Crystal record: MgMoMn2B4 (Pmmm)

MgMoMn2B4 was modelled from MgCrFe2B4 (Pmmm; itself a constructed crystal) by replacing Fe by Mn, then replacing Cr by Mo.

How was it computed?
We optimised the atoms and lattice with plane-wave r2SCAN in our DFT code, keeping the symmetry. We then ran RPA@r2SCAN (VASP) on the result. For comparison we relaxed it with PBEsol (our DFT code).

Computing times, on virtual CPUs of a shared AMD EPYC server
Method | k-points | One run
r2SCAN (our DFT code) | 12×12×4 | 1.8 min on 1 CPU
PBEsol (our DFT code) | 12×12×4 | 66 s on 1 CPU
r2SCAN (our DFT code, second run) | 12×12×4 | 72 s on 1 CPU
OFR2 (VASP) | 12×12×4 | not given
RPA@r2SCAN (VASP) | n/a | not given
PBEsol+DMFT (w2dynamics) | 12×12×4 | not given
One run is the wall time to compute the 8-atom cell from scratch, at fixed geometry with those k-points, plus any analysis of its bands, orbitals and charges, which differs between methods. The RPA's time for a cell covers about twenty starts of its program, on the primitive cell and several k-meshes, which count as one run. DMFT's k-points and times are for primitive cells, which can have fewer atoms, and one run covers its bands and all the iterations of its loop.

The properties listed below are for a state with no moment on Mn. The formation energy's elemental references include antiferromagnetic fcc Mn. The RPA's numerical error is about 5 meV per atom in a crystal with a clear gap and 15 in one without, or at times three times that, so it doesn't resolve smaller differences. Its formation energies count from magnetic elements whose own energies can be 0.1 to 0.2 eV per atom off. The density of states is a broadened average over interpolated bands, and can be 20% or more from the value at the Fermi level itself.

Where are the atoms?
The crystal is orthorhombic (Pmmm). Its primitive cell in extended XYZ format, in Å:
8
Lattice="2.9645 0 0 0 2.9542 0 0 0 8.7419" pbc="T T T"
B 0 0 2.439
B 0 0 6.303
B 0 1.477 3.427
B 0 1.477 5.315
Mg 0 0 0
Mo 1.482 0 4.371
Mn 1.482 1.477 1.979
Mn 1.482 1.477 6.763

What is known of its stability?
At 0 K, PBEsol finds no imaginary vibration at the zone centre.

What does the calculation predict?
Method | Formation energy (eV/atom) | Volume per atom (Å³) | Bulk modulus (GPa) | Density of states at E_F (states/eV per atom)
r2SCAN | −0.232 | 9.57 | 196 | 0.43
PBEsol | −0.382 | 9.49 | 197 | 0.52
RPA@r2SCAN | −0.311 | n/a | n/a | n/a

It has no band gap in r2SCAN, and the states at the Fermi level are mainly Mn d. Dynamical mean-field theory (PBEsol+DMFT in w2dynamics; U = 6 eV and J = 0.76 eV on Mn d; U = 3.2 eV and J = 0.53 eV on Mo d) describes the paramagnet at 600 K. Such results depend on U and J. The paramagnet is a Fermi liquid. It has a mass enhancement of 1.8 and unscreened d moments of up to 0.7 μB.